Relaxed surfaces of Ti4VSi3 (I4/mcm)

Miller indices refer to the conventional cell with roughly a = 9.8 Å, c = 4.9 Å. A slab's termination, or an adsorbate's site, needn't be the most stable one. Unless it was free, the lattice is the bulk crystal's, which may come from another functional.

A (411) slab (30 Si, 40 Ti and 10 V atoms), relaxed in r2SCAN+rVV10:
80
Lattice="10.0672 0 0 1.1983 10.8595 0 0 0 24.5121" pbc="T T F"
Si 7.408 6.204 7.372
Ti 2.96 7.768 7.483
V 6.871 0.673 7.639
Si 10.599 8.646 7.578
Ti 4.961 5.03 7.856
Ti 5.466 10.304 7.938
Si 9.128 1.607 8.031
Ti 0.825 3.553 8.001
Si 2.75 1.636 8.06
Ti 7.61 3.801 8.075
Ti 2.26 10.523 8.113
Si 5.574 7.606 8.236
Ti 7.96 8.671 8.205
Si 2.319 5.562 8.442
Ti 9.739 6.236 8.524
V 5.206 2.092 8.619
Si 3.847 8.943 9.506
Ti 9.796 10.337 9.498
V 3.308 3.5 9.575
Si 5.94 0.089 9.765
Ti 1.506 7.77 9.925
Ti 0.686 1.872 10.041
Ti 7.154 6.202 9.994
Si 5.651 4.058 10.077
Si 9.177 4.232 10.114
Ti 7.581 2.087 10.232
Ti 4.091 6.423 10.158
Ti 3.247 0.448 10.35
V 1.487 4.775 10.636
Si 8.86 8.086 10.575
Ti 6.135 8.761 10.709
Si 2.09 10.208 10.656
Ti 5.067 2.042 11.642
Si 9.177 0.646 11.714
V 9.769 6.066 11.696
Si 2.391 2.784 11.781
Ti 3.646 8.755 12.149
Ti 8.041 10.342 12.104
Ti 7.201 4.462 12.167
Si 2.08 6.631 12.194
Si 5.638 6.812 12.318
Ti 10.585 8.981 12.346
Ti 9.744 3.102 12.408
Ti 4.072 4.688 12.363
Si 5.327 10.66 12.731
Si 7.41 1.938 12.798
V 8.016 7.378 12.816
Ti 1.452 0.541 12.87
Ti 1.583 4.682 13.803
Si 5.628 3.236 13.856
Si 8.925 5.357 13.937
V 6.231 8.669 13.876
Ti 3.273 2.136 14.162
Ti 9.006 0.497 14.28
Ti 3.627 7.02 14.354
Si 8.608 9.211 14.398
Si 2.067 9.385 14.435
Ti 5.834 0.712 14.471
Ti 10.631 7.241 14.518
Ti 6.212 5.674 14.587
Si 0.579 2.495 14.747
V 4.41 9.944 14.937
Ti 7.989 3.107 15.015
Si 3.871 4.5 15.006
V 1.314 0.492 15.893
Ti 8.046 7.208 15.988
Si 5.399 7.881 16.07
Ti 9.825 4.772 16.307
Si 2.144 5.838 16.276
Ti 5.458 2.921 16.399
Ti 10.175 9.642 16.437
Si 3.769 0.948 16.452
Si 7.459 0.977 16.481
Ti 6.893 9.891 16.511
Ti 2.252 3.14 16.574
Ti 2.757 8.413 16.656
V 9.716 1.911 16.873
Si 7.187 4.798 16.934
Ti 4.758 5.676 17.029
Si 10.377 7.239 17.14

A (321) slab (30 Si, 40 Ti and 10 V atoms), relaxed in r2SCAN+rVV10:
80
Lattice="7.3301 0 0 3.2699 13.4202 0 0 0 25.5118" pbc="T T F"
Si 3.138 4.104 7.416
Si 6.161 6.41 7.379
Ti 5.734 11.007 7.649
Si 2.012 0.18 7.668
Ti 1.041 2.704 7.676
Ti 7.618 8.516 7.68
V 7.692 13.264 7.67
Ti 8.451 5.612 8.053
Ti 2.893 9.402 8.186
Si 6.135 1.508 8.415
Ti 5.59 4.139 8.36
Si 5.259 8.475 8.417
Ti 3.714 6.389 8.536
Si 8.19 11.082 8.543
Ti 3.19 12.384 8.5
V 3.663 1.788 8.639
Si 8.964 7.77 9.698
V 2.838 3.715 9.838
Si 4.488 10.472 9.783
Ti 6.061 12.506 9.925
Ti 0.94 1.334 9.974
Si 7.703 4.114 9.981
Ti 6.599 6.736 9.958
Ti 6.849 9.56 10.332
Ti 8.669 13.301 10.364
Si 4.479 5.357 10.747
Ti 5.591 2.772 10.801
Ti 3.983 8.129 10.765
Ti 9.44 10.346 10.855
V 2.023 5.704 10.977
Si 3.694 12.416 11.004
Si 3.265 1.632 11.101
Si 7.357 11.752 12.08
Si 6.926 0.982 12.168
V 8.561 7.704 12.158
Ti 1.132 3.074 12.263
Ti 6.609 5.305 12.323
Ti 5.007 10.624 12.344
Si 6.118 8.078 12.372
Ti 3.733 3.862 12.733
Ti 1.973 0.082 12.779
Si 2.858 9.287 13.14
Ti 4.574 0.87 13.249
Ti 3.969 6.74 13.168
Ti 9.697 12.059 13.189
Si 6.11 2.962 13.343
Si 1.619 5.612 13.432
V 7.745 9.661 13.353
Si 2.441 2.312 14.41
Si 5.282 4.948 14.507
V 6.953 11.66 14.535
Ti 7.445 1.172 14.711
Ti 6.866 7.018 14.657
Ti 4.993 9.235 14.747
Si 4.497 12.008 14.765
Ti 7.636 4.063 15.148
Ti 2.127 7.804 15.18
Ti 4.766 2.61 15.538
Si 8.603 13.25 15.53
Ti 2.915 4.858 15.586
Ti 9.707 10.629 15.554
V 2.868 0.229 15.674
Si 4.488 6.892 15.729
Si 7.342 9.594 15.814
V 2.043 2.156 16.873
Ti 5.785 4.98 17.011
Si 8.116 6.283 16.969
Ti 5.262 10.975 16.976
Si 6.902 2.436 17.097
Si 3.717 8.889 17.095
Ti 3.386 13.225 17.152
Ti 6.083 7.962 17.326
Ti 7.855 11.753 17.458
Ti 4.665 1.24 17.836
Si 3.694 3.764 17.844
V 1.284 4.1 17.842
Ti 8.688 8.849 17.832
Ti 3.242 6.357 17.863
Si 2.815 10.954 18.132
Si 5.838 13.26 18.096

A (211) slab (24 Si, 32 Ti and 8 V atoms), relaxed in r2SCAN+rVV10:
64
Lattice="7.3301 0 0 -2.4361 9.768 0 0 0 27.3408" pbc="T T F"
Ti 5.077 3.73 7.643
Ti 0.012 8.358 7.644
Si -0.497 5.683 7.768
Ti 4.402 6.739 7.826
V 4.417 0.821 8.214
Si 1.991 1.099 8.256
Si 2.444 8.299 8.708
Ti 0.889 3.604 8.78
Ti 4.796 9.482 8.791
Si 3.179 4.87 8.955
Si 6.144 2.195 9.37
V 3.679 2.404 9.601
Si -1.23 7.318 9.571
Ti 1.129 6.291 9.856
Ti 5.578 4.84 10.011
Ti 0.339 9.269 10.208
Ti 3.72 6.99 10.621
Ti 0.92 1.705 10.796
Ti 5.385 0.221 10.881
V 2.844 4.04 11.246
Si -2.018 8.944 11.24
Si 0.405 4.375 11.487
Si 3.266 1.716 11.973
Ti 5.589 2.881 11.994
Ti -0.712 6.872 12.081
Si 1.637 8.028 12.137
Si 4.468 5.395 12.55
V 2.026 5.687 12.84
Si 6.929 0.815 12.861
Ti -0.463 9.564 13.214
Ti 3.979 8.063 13.296
Ti 1.146 2.809 13.454
Ti 4.56 0.442 13.887
Ti -0.709 4.956 14.045
Ti 3.733 3.456 14.127
Si 6.107 2.436 14.48
V 1.244 7.332 14.501
Si -1.198 7.625 14.791
Si 1.633 4.991 15.204
Ti 0.117 0.37 15.347
Ti 3.981 6.147 15.26
Si 2.44 1.535 15.368
Si 2.865 8.644 15.854
Si 5.288 4.075 16.101
V 0.425 8.98 16.095
Ti 4.786 1.546 16.544
Ti 0.321 3.031 16.46
Ti -0.451 6.03 16.72
Ti 2.931 3.75 17.133
Ti 5.022 8.179 17.33
Ti 2.141 6.729 17.484
V 2.027 0.847 17.74
Si 4.5 5.702 17.77
Si 6.892 1.056 17.971
Si 0.091 8.149 18.385
Ti 5.804 3.537 18.55
Si 0.826 4.72 18.632
Ti 2.381 9.416 18.561
Si 3.715 2.152 19.085
V 1.289 2.43 19.127
Ti -1.132 6.28 19.515
Si 3.767 7.336 19.573
Ti 3.258 4.661 19.697
Ti -1.807 9.289 19.697

A (101) slab (18 Si, 24 Ti and 6 V atoms), relaxed in r2SCAN+rVV10:
48
Lattice="7.3301 0 0 0.812 7.285 0 0 0 27.0923" pbc="T T F"
Ti 1.373 4.297 7.55
Si 5.632 0.647 7.85
Si 1.979 1.891 7.956
Ti 4.325 2.92 8.019
V 6.18 5.52 8.15
Ti 1.459 6.928 8.274
Si 3.549 5.33 8.494
Ti 6.945 2.639 8.894
Ti 3.53 0.356 9.367
Si 7.724 4.892 9.922
Ti 2.509 3.323 10.158
V 5.289 4.749 10.197
Si 1.202 1.124 10.251
Ti 6.151 0.039 10.447
Si 4.85 2.319 10.678
Ti 2.532 5.966 10.991
Ti 7.212 2.805 11.741
Si 4.876 6.426 12.024
Ti 2.776 1.441 12.318
Si 0.408 0.378 12.457
V 4.473 4.017 12.464
Ti 7.225 5.426 12.576
Si 2.035 3.875 12.866
Ti 5.354 1.127 13.224
Ti 2.788 6.158 13.868
Si 6.107 3.41 14.226
Ti 0.917 1.859 14.516
V 3.669 3.268 14.629
Si 7.734 6.907 14.636
Ti 5.366 5.844 14.774
Si 3.267 0.859 15.069
Ti 0.93 4.48 15.352
Ti 5.61 1.319 16.101
Si 3.292 4.966 16.414
Ti 1.991 7.246 16.646
Si 6.94 6.161 16.841
V 2.853 2.536 16.896
Ti 5.633 3.962 16.934
Si 0.419 2.393 17.17
Ti 4.612 6.929 17.726
Ti 1.197 4.646 18.199
Si 4.594 1.955 18.598
Ti 6.683 0.357 18.818
V 1.962 1.765 18.943
Ti 3.817 4.365 19.073
Si 6.163 5.394 19.136
Si 2.51 6.638 19.242
Ti 6.769 2.988 19.542

A (312) slab (36 Si, 48 Ti and 12 V atoms), relaxed in r2SCAN+rVV10:
96
Lattice="7.3301 0 0 -3.2482 16.6072 0 0 0 26.2746" pbc="T T F"
V 4.477 1.465 7.647
Ti 5.042 4.472 7.657
Si 1.999 1.951 7.823
Si 1.689 15.737 7.797
Ti 7.232 0.455 7.95
Si -0.533 6.389 8.145
Si -2.081 14.612 8.163
Ti 4.361 7.433 8.418
Ti 4.715 12.126 8.428
Ti -0.047 9.015 8.502
Ti 0.317 13.608 8.533
Ti 0.881 4.16 8.744
Si 6.133 2.66 9.059
Ti -0.502 16.433 9.13
Si 3.166 5.364 9.184
V 3.695 2.842 9.344
V 2.115 11.232 9.29
Ti 2.928 14.084 9.32
Si 2.384 8.822 9.581
Si -0.423 11.382 9.627
Ti 4.788 9.838 9.906
Ti 5.345 0.449 10.148
Ti 5.561 5.123 10.197
Si -1.24 7.625 10.24
Si -2.834 15.947 10.201
Ti 0.928 1.905 10.341
Ti 1.118 6.597 10.317
Ti -1.515 13.778 10.662
Si 3.696 12.203 10.897
Si 0.815 14.888 10.954
Ti 3.702 7.139 11.202
Ti 0.302 9.474 11.222
V 1.259 12.423 11.157
V 2.832 4.12 11.28
Si 3.267 1.698 11.51
Si 0.391 4.399 11.552
Ti 5.581 2.838 11.765
Ti 2.914 10.011 12.054
Ti 3.184 14.703 12.095
Si 6.932 0.635 12.168
Si 5.297 8.921 12.197
Ti -1.494 11.485 12.238
Ti -1.274 16.165 12.286
Ti -0.718 6.727 12.621
Si 4.454 5.2 12.8
Si 1.612 7.86 12.901
Ti 4.555 0.078 13.123
V 2.012 5.43 13.132
V 0.446 13.727 13.142
Ti 1.151 2.472 13.152
Si 0.846 11.297 13.373
Si -1.996 13.957 13.475
Ti 3.176 12.43 13.653
Ti 3.732 2.991 13.989
Ti 3.952 7.672 14.037
Si 6.104 1.915 14.107
Si 4.491 10.236 14.077
Ti -0.726 4.454 14.18
Ti -0.456 9.146 14.22
Ti -3.124 16.319 14.51
Si 2.066 14.758 14.723
Si 2.439 0.851 14.765
V -0.374 15.037 14.995
V 1.199 6.734 15.117
Ti 2.156 9.682 15.052
Ti -1.244 12.018 15.072
Si 1.643 4.269 15.321
Si -1.238 6.954 15.378
Ti 3.973 5.379 15.612
Ti 4.778 0.644 15.933
Si 3.698 11.532 16.035
Ti 1.34 12.56 15.957
Ti 0.361 2.101 16.127
Si 5.292 3.21 16.073
Ti 4.227 14.034 16.077
Ti 5 9.319 16.369
Si 2.881 7.775 16.648
Si 0.074 10.335 16.693
V -1.238 16.315 16.931
Ti -0.47 5.073 16.955
V 0.342 7.925 16.984
Ti 2.96 2.724 17.145
Si -0.709 13.793 17.091
Si 3.655 16.497 17.216
Ti 1.577 14.997 17.53
Ti 2.141 5.549 17.741
Ti 5.073 7.031 17.846
Ti 2.505 10.142 17.773
Ti -1.904 11.724 17.857
Si 4.538 4.545 18.111
Si 2.991 12.768 18.13
Ti 5.804 2.095 18.324
Si 3.707 0.599 18.451
Si 0.769 3.42 18.478
V 1.229 1.084 18.628
Ti -2.584 14.684 18.617

A (111) slab (36 Si, 48 Ti and 12 V atoms), relaxed in r2SCAN+rVV10:
96
Lattice="10.9254 0 0 -2.1793 10.7059 0 0 0 26.6589" pbc="T T F"
Si 7.8 0.8 7.544
Ti 7.428 5.605 8.098
Ti 9.109 7.656 8.107
Si 4.059 1.116 8.228
Ti 9.994 1.886 8.189
Si 4.866 4.911 8.152
Ti 2.318 5.839 8.245
Si -1.627 10.297 8.174
V -0.611 4.962 8.418
V 3.814 10.155 8.391
Ti 6.174 2.584 8.5
Ti 0.825 9.508 8.611
Si 1.262 3.428 8.677
Ti 5.075 7.451 8.798
Ti 6.847 9.622 8.77
Si 8.414 3.65 9.42
Si 0.31 7.079 9.404
Ti 1.916 1.113 9.836
Ti 3.67 3.236 9.798
Si 7.347 7.39 10.095
Ti 7.89 1.198 10.201
Ti 2.603 8.083 10.181
V 5.019 0.367 10.344
Si 10.392 0.449 10.291
Si 3.831 5.777 10.282
V 9.294 5.798 10.301
Ti 6.27 5.035 10.491
Ti -1.483 8.912 10.5
Si 4.719 9.53 10.587
Ti -0.432 3.004 10.792
Ti 1.349 5.173 10.787
Si 5.727 2.555 11.298
Si 0.834 9.948 11.325
Ti 5.215 7.325 11.897
Ti 6.972 9.481 11.899
Si 1.918 2.897 12.054
Ti 8.025 3.612 12.141
Ti 0.261 7.48 12.139
Si 9.302 1.33 12.34
V 3.825 1.35 12.348
Si 2.747 6.679 12.337
V 8.182 6.704 12.351
Ti 0.85 0.562 12.505
Ti 4 4.402 12.492
Si -0.83 5.143 12.588
Ti 6.814 0.665 12.777
Ti 2.905 9.246 12.787
Si 6.281 5.447 13.329
Si 9.032 8.819 13.33
Ti -0.247 2.896 13.882
Ti 1.482 5.021 13.872
Si 5.218 9.124 14.071
Ti 5.717 2.998 14.154
Ti 0.388 9.864 14.167
V 2.742 2.211 14.311
Si 8.19 2.231 14.319
Si 1.641 7.587 14.322
V 7.131 7.562 14.308
Ti 4.127 6.787 14.52
Ti 7.288 10.654 14.518
Si 4.649 0.664 14.605
Ti 8.341 4.785 14.76
Ti -0.828 6.941 14.762
Si 3.554 4.319 15.334
Si 0.839 1.006 15.361
Ti 6.999 0.556 15.867
Ti 3.039 9.093 15.872
Si -0.331 4.736 16.072
Ti 5.871 5.355 16.159
Ti 9.043 9.231 16.168
V 1.548 3.194 16.315
Si 7.1 3.112 16.368
Si 0.557 8.49 16.377
V 6.019 8.469 16.358
Ti 9.603 2.363 16.458
Ti 1.785 6.184 16.478
Si 7.966 6.876 16.564
Ti 4.651 2.447 16.823
Ti 2.897 0.324 16.861
Si 6.899 10.617 17.239
Si 4.078 7.188 17.255
Ti 8.466 4.644 17.889
Ti -0.687 6.816 17.861
Si 5.305 0.133 17.982
Ti 3.563 4.759 18.048
Ti 0.392 0.976 18.159
V 4.999 9.305 18.241
V 0.574 4.112 18.268
Si 2.508 2.444 18.431
Ti 2.069 8.428 18.414
Ti 7.498 1.674 18.47
Si 6.014 3.969 18.485
Si -0.479 9.356 18.506
Ti 6.204 6.61 18.552
Ti 7.885 8.662 18.561
Si 9.692 2.76 19.115

A (210) slab (30 Si, 40 Ti and 10 V atoms), relaxed in r2SCAN+rVV10:
80
Lattice="4.8795 0 0 0 21.8581 0 0 0 24.809" pbc="T T F"
Si 0 17.405 7.431
Ti 2.44 9.393 7.481
Ti 2.44 12.402 7.6
Si 0 0.58 7.857
Ti 2.44 2.097 7.869
Si 1.256 4.393 7.987
Si 3.624 4.393 7.987
Si 0 8.059 7.973
Ti 0 19.878 8.022
Ti 0 10.634 8.223
V 1.264 15.392 8.248
V 3.616 15.392 8.248
Ti 2.44 6.726 8.325
Ti 2.44 18.013 8.494
Si 0 13.272 8.595
Ti 2.44 21.356 8.77
Ti 0 2.707 9.469
Si 2.44 10.82 9.54
Ti 0 5.975 9.563
Ti 0 17.372 10.05
V 1.222 8.736 10.109
V 3.657 8.736 10.109
Ti 2.44 13.403 10.085
Si 2.44 16.043 10.237
Si 1.227 19.647 10.249
Si 3.653 19.647 10.249
Ti 2.44 4.116 10.323
Si 2.44 1.511 10.36
Ti 0 0.101 10.531
Ti 0 11.578 10.716
Si 2.44 6.686 10.861
Ti 0 14.813 10.869
Si 0 4.215 11.641
Ti 2.44 18.032 11.885
Ti 2.44 21.256 11.901
Ti 2.44 10.837 12.09
Si 0 9.411 12.18
Ti 0 6.799 12.251
V 1.214 2.186 12.405
V 3.665 2.186 12.405
Si 1.224 13.115 12.405
Si 3.656 13.115 12.405
Si 0 16.818 12.629
Ti 0 19.43 12.558
Ti 2.44 15.393 12.719
Ti 2.44 4.973 12.909
Ti 2.44 8.198 12.924
Si 0 0.156 13.168
Ti 0 11.416 13.941
Si 2.44 19.544 13.948
Ti 0 14.652 14.093
Ti 0 4.271 14.278
Si 2.44 2.86 14.449
Ti 2.44 0.256 14.486
Si 1.227 6.583 14.56
Si 3.653 6.583 14.56
Si 2.44 10.187 14.572
Ti 2.44 12.827 14.724
V 1.222 17.493 14.7
V 3.657 17.493 14.7
Ti 0 8.858 14.759
Ti 0 20.255 15.246
Ti 0 1.664 15.341
Si 2.44 15.409 15.269
Ti 2.44 4.874 16.039
Si 0 12.957 16.214
Ti 2.44 8.216 16.315
Ti 2.44 19.504 16.484
V 1.264 10.838 16.561
V 3.616 10.838 16.561
Ti 0 15.596 16.586
Ti 0 6.351 16.787
Si 0 18.17 16.836
Si 1.256 21.837 16.822
Si 3.624 21.837 16.822
Ti 2.44 2.275 16.94
Si 0 3.792 16.952
Ti 2.44 13.828 17.209
Ti 2.44 16.836 17.328
Si 0 8.825 17.378

A (312) slab (36 Si, 48 Ti and 12 V atoms), relaxed in r2SCAN+rVV10:
96
Lattice="7.3301 0 0 -3.2482 16.6072 0 0 0 26.4983" pbc="T T F"
Si -0.492 6.576 7.375
Ti 4.363 7.42 7.6
Ti 0.054 9.099 7.72
Ti 0.816 4.288 8
Si 6.114 2.726 8.268
Si 3.156 5.309 8.266
V 3.675 2.793 8.529
Ti 2.815 0.048 8.623
Ti 2.634 14.105 8.645
V 1.979 11.153 8.748
Si 2.458 8.808 8.753
Si -0.439 11.411 8.824
Ti 4.802 9.964 9.059
Si -2.822 15.867 9.144
Ti 5.561 5.145 9.175
Ti 5.402 0.463 9.304
Si -1.224 7.689 9.398
Ti 0.949 1.921 9.507
Ti 1.143 6.628 9.496
Ti -1.432 13.753 9.797
Si 3.739 12.291 10.1
Si 0.808 15.016 10.204
Ti 3.744 7.131 10.35
V 2.829 4.069 10.352
Ti 0.349 9.473 10.433
V 1.27 12.454 10.378
Si 3.26 1.685 10.66
Si 0.376 4.423 10.696
Ti 5.574 2.847 10.89
Ti 2.961 10.044 11.205
Ti 3.178 14.725 11.221
Si 6.932 0.636 11.299
Si 5.316 8.945 11.356
Ti -1.507 11.509 11.422
Ti -1.329 16.148 11.414
Ti -0.712 6.752 11.784
Si 4.473 5.176 11.907
Si 1.649 7.854 12.044
Ti 4.552 0.081 12.265
Ti 1.134 2.479 12.318
V 2.032 5.422 12.291
V 0.424 13.733 12.282
Si 0.838 11.305 12.581
Si -2.015 13.959 12.625
Ti 3.165 12.445 12.846
Ti 3.732 2.977 13.09
Si 6.11 1.9 13.227
Ti 3.992 7.654 13.172
Ti -0.722 4.475 13.326
Si 4.49 10.228 13.271
Ti -0.462 9.151 13.409
Ti -3.143 16.29 13.653
Si 2.432 0.823 13.917
Si 2.036 14.776 13.873
V 1.238 6.707 14.208
Ti 2.135 9.649 14.181
Ti -1.282 12.047 14.234
V -0.402 15.002 14.216
Si 1.621 4.274 14.454
Si -1.203 6.952 14.591
Ti 3.982 5.376 14.714
Ti 4.777 0.619 15.077
Si 5.284 3.183 15.143
Ti 1.351 12.587 15.084
Si 3.668 11.492 15.2
Ti 0.309 2.084 15.293
Ti 4.174 14.01 15.277
Ti 5.026 9.281 15.609
Si 2.894 7.705 15.803
Si 0.009 10.443 15.839
Ti 2.921 2.655 16.065
Ti -0.474 4.997 16.149
V 0.441 8.059 16.146
V -1.248 16.281 16.12
Si -0.786 13.72 16.295
Si 3.613 16.445 16.399
Ti 1.454 14.982 16.701
Ti 2.127 5.5 17.003
Ti 2.321 10.207 16.991
Si 4.493 4.439 17.1
Ti -2.132 11.665 17.194
Ti 5.039 6.983 17.323
Ti 5.798 2.164 17.44
Si 2.844 12.868 17.354
Si 3.709 0.717 17.674
V 1.291 0.975 17.75
Si 0.812 3.32 17.745
Ti 0.455 12.08 17.876
Ti -2.612 14.63 17.854
V -0.405 9.336 17.969
Si 0.114 6.819 18.233
Si 4.486 9.402 18.231
Ti 2.454 7.84 18.498
Ti 3.216 3.029 18.778
Ti 6.236 4.708 18.898
Si 3.762 5.552 19.124

A (001) slab (30 Si, 40 Ti and 10 V atoms), relaxed in r2SCAN+rVV10 with the first 20 atoms held:
80
Lattice="9.7753 0 0 0 9.7753 0 0 0 26.8987" pbc="T T F"
Si 0 0 12.229
V 4.888 0 12.229
V 0 4.888 12.229
Si 4.888 4.888 12.229
Ti 2.154 0.789 13.449
Si 6.415 1.527 13.449
Ti 8.986 2.154 13.449
Ti 4.098 2.734 13.449
Si 1.527 3.361 13.449
Ti 7.042 4.098 13.449
Ti 2.734 5.677 13.449
Si 8.248 6.415 13.449
Ti 5.677 7.042 13.449
Ti 0.789 7.621 13.449
Si 3.361 8.248 13.449
Ti 7.621 8.986 13.449
Si 0 0 14.669
V 4.888 0 14.669
V 0 4.888 14.669
Si 4.888 4.888 14.669
V 4.888 0 7.486
V 0 4.888 7.486
Si 6.49 1.602 8.545
Si 1.602 3.286 8.545
Si 8.173 6.49 8.545
Si 3.286 8.173 8.545
Ti 2.243 0.745 8.703
Ti 9.03 2.243 8.703
Ti 4.142 2.645 8.703
Ti 7.13 4.142 8.703
Ti 2.645 5.633 8.703
Ti 5.633 7.13 8.703
Ti 0.745 7.533 8.703
Ti 7.533 9.03 8.703
Si 0 0 9.659
V 4.888 0 9.709
V 0 4.888 9.709
Si 4.888 4.888 9.659
Ti 7.646 0.788 10.999
Si 3.367 1.521 11.045
Ti 0.788 2.129 10.999
Ti 5.676 2.758 10.999
Si 8.254 3.367 11.045
Ti 2.758 4.099 10.999
Ti 7.017 5.676 10.999
Si 1.521 6.409 11.045
Ti 4.099 7.017 10.999
Ti 8.987 7.646 10.999
Si 6.409 8.254 11.045
Ti 2.129 8.987 10.999
Ti 7.639 0.785 15.853
Si 3.38 1.508 15.937
Ti 0.785 2.137 15.853
Ti 5.673 2.751 15.853
Si 8.268 3.38 15.937
Ti 2.751 4.103 15.853
Ti 7.024 5.673 15.853
Si 1.508 6.395 15.937
Ti 4.103 7.024 15.853
Ti 8.99 7.639 15.853
Si 6.395 8.268 15.937
Ti 2.137 8.99 15.853
Si 0 0 17.104
Si 4.888 4.888 17.104
V 4.888 0 17.256
V 0 4.888 17.256
Si 6.487 1.6 18.215
Si 1.6 3.288 18.215
Si 8.176 6.487 18.215
Si 3.288 8.176 18.215
Ti 2.123 0.735 18.28
Ti 9.04 2.123 18.28
Ti 4.153 2.765 18.28
Ti 7.011 4.153 18.28
Ti 2.765 5.623 18.28
Ti 5.623 7.011 18.28
Ti 0.735 7.652 18.28
Ti 7.652 9.04 18.28
Si 0 0 19.514
Si 4.888 4.888 19.514

A (111) slab (36 Si, 48 Ti and 12 V atoms), relaxed in r2SCAN+rVV10 with the first 36 atoms held:
96
Lattice="10.9254 0 0 -2.1793 10.7059 0 0 0 26.1024" pbc="T T F"
Ti 1.796 1.22 10.78
Ti 3.535 3.35 10.78
Si 7.919 0.782 11.336
Si 3.007 8.143 11.336
Ti 7.39 5.576 11.893
Ti 9.13 7.705 11.893
Si 4.096 1.116 12.084
Ti 10.219 1.823 12.129
Ti 2.446 5.681 12.129
V -0.545 4.908 12.333
Si 4.918 4.908 12.333
Si -1.634 10.261 12.333
V 3.828 10.261 12.333
Ti 6.169 2.64 12.537
Ti 0.838 9.487 12.537
Si 1.366 3.347 12.582
Ti 5.079 7.463 12.773
Ti 6.819 9.593 12.773
Si 8.47 3.681 13.329
Si 0.277 7.025 13.329
Ti 1.927 1.113 13.886
Ti 3.667 3.242 13.886
Ti 7.909 1.219 14.122
Si 7.38 7.359 14.077
Ti 2.577 8.066 14.122
V 4.918 0.445 14.326
Si 10.381 0.445 14.326
Si 3.828 5.798 14.326
V 9.291 5.798 14.326
Ti 6.3 5.025 14.53
Ti -1.473 8.883 14.53
Si 4.65 9.59 14.575
Ti -0.383 3.001 14.766
Ti 1.356 5.13 14.766
Si 5.739 2.563 15.323
Si 0.828 9.924 15.323
Si 5.11 6.403 7.53
Si 7.864 9.774 7.53
Ti 9.626 3.805 8.095
Ti 0.385 5.867 8.095
Ti 1.304 0.11 8.18
Si 7.077 3.097 8.187
Ti 4.526 4.054 8.18
Si 0.571 8.506 8.187
V 6.012 8.477 8.321
Si 4.052 10.078 8.258
V 1.585 3.168 8.42
Ti 8.368 0.807 8.534
Ti 3.073 7.698 8.534
Si 3.462 1.634 8.661
Ti 7.238 5.639 8.747
Ti 9.038 7.842 8.747
Si -0.304 1.857 9.414
Si 2.493 5.28 9.414
Ti 5.85 1.46 9.837
Ti 1.93 10.035 9.837
Si 9.528 5.604 10.081
Ti 4.769 6.288 10.199
Ti 7.908 10.131 10.199
V 0.555 4.009 10.301
Si 6.017 3.994 10.294
Si -0.52 9.366 10.294
V 4.994 9.308 10.36
Ti 8.465 3.25 10.512
Ti 0.698 7.116 10.512
Si 6.885 7.764 10.543
Ti 5.213 7.317 15.877
Ti 6.99 9.491 15.877
Si 1.855 2.947 16.032
Ti 8.055 3.576 16.159
Ti 0.297 7.452 16.159
V 3.727 1.418 16.342
Si 9.279 1.339 16.357
Si 2.733 6.699 16.357
V 8.193 6.695 16.366
Ti 0.858 0.602 16.489
Ti 3.954 4.392 16.489
Si -0.775 5.096 16.56
Ti 6.821 0.672 16.818
Ti 2.896 9.241 16.818
Si 6.248 5.403 17.268
Si 9.071 8.859 17.268
Ti -0.241 2.874 17.846
Ti 1.509 5.015 17.846
Ti 5.731 2.961 18.045
Si 5.288 9.068 17.981
Ti 0.436 9.853 18.045
V 2.655 2.294 18.207
V 7.162 7.538 18.229
Si 4.694 0.628 18.449
Ti 4.228 6.658 18.403
Ti 7.439 10.588 18.403
Si 8.215 2.183 18.488
Ti 8.396 4.823 18.543
Ti -0.858 6.869 18.543
Si 1.694 7.573 18.488

A (110) slab (12 Si, 16 Ti and 4 V atoms), relaxed in r2SCAN+rVV10 with the first 11 atoms held:
32
Lattice="4.8795 0 0 2.4397 6.9122 0 0 0 27.1495" pbc="T T F"
Ti 2.44 2.081 11.771
Ti 2.44 4.831 11.771
Si 4.879 3.456 12.103
Ti 4.879 0.965 12.887
Ti 4.879 5.947 12.887
Si 2.44 1.297 14.262
V 1.22 3.456 14.262
V 3.66 3.456 14.262
Si 2.44 5.616 14.262
Ti 4.879 0.965 15.637
Ti 4.879 5.947 15.637
Si 4.879 1.291 7.407
Si 4.879 5.622 7.407
V 3.73 3.456 7.571
V 6.029 3.456 7.571
Ti 2.44 1.012 8.577
Ti 2.44 5.9 8.577
Si 2.44 3.456 9.594
Ti 4.879 2.096 9.867
Ti 4.879 4.816 9.867
Si 1.22 0 10.755
Si 3.66 0 10.755
Si 4.879 3.456 16.427
Ti 2.44 2.091 16.778
Ti 2.44 4.821 16.778
Si 1.22 0 17.694
Si 3.66 0 17.694
Ti 4.879 2.031 18.643
Ti 4.879 4.881 18.643
Si 2.44 3.456 19.152
Ti 2.44 0.883 19.736
Ti 2.44 6.029 19.736

A (100) slab (18 Si, 24 Ti and 6 V atoms), relaxed in r2SCAN+rVV10:
48
Lattice="4.8795 0 0 0 9.7753 0 0 0 28.7832" pbc="T T F"
Ti 0 0.852 7.45
Ti 2.44 8.923 7.45
Si 0 3.281 8.012
Si 2.44 6.494 8.012
Ti 2.44 2.191 8.628
Ti 0 7.585 8.628
Si 1.22 0 9.507
Si 3.66 0 9.507
V 1.22 4.888 9.498
V 3.66 4.888 9.498
Ti 0 2.13 10.335
Ti 2.44 7.645 10.335
Si 2.44 3.343 11.003
Si 0 6.432 11.003
Ti 2.44 0.777 11.675
Ti 0 8.999 11.675
Ti 0 4.109 12.233
Ti 2.44 5.666 12.233
Si 0 1.535 12.883
Si 2.44 8.241 12.883
Ti 2.44 2.74 13.587
Ti 0 7.035 13.587
V 1.22 0 14.392
V 3.66 0 14.392
Si 1.22 4.888 14.392
Si 3.66 4.888 14.392
Ti 0 2.74 15.196
Ti 2.44 7.035 15.196
Si 2.44 1.535 15.9
Si 0 8.241 15.9
Ti 2.44 4.109 16.55
Ti 0 5.666 16.55
Ti 0 0.777 17.108
Ti 2.44 8.999 17.108
Si 0 3.343 17.78
Si 2.44 6.432 17.78
Ti 2.44 2.13 18.449
Ti 0 7.645 18.449
Si 1.22 0 19.276
Si 3.66 0 19.276
V 1.22 4.888 19.285
V 3.66 4.888 19.285
Ti 0 2.191 20.155
Ti 2.44 7.585 20.155
Si 2.44 3.281 20.771
Si 0 6.494 20.771
Ti 2.44 0.852 21.334
Ti 0 8.923 21.334
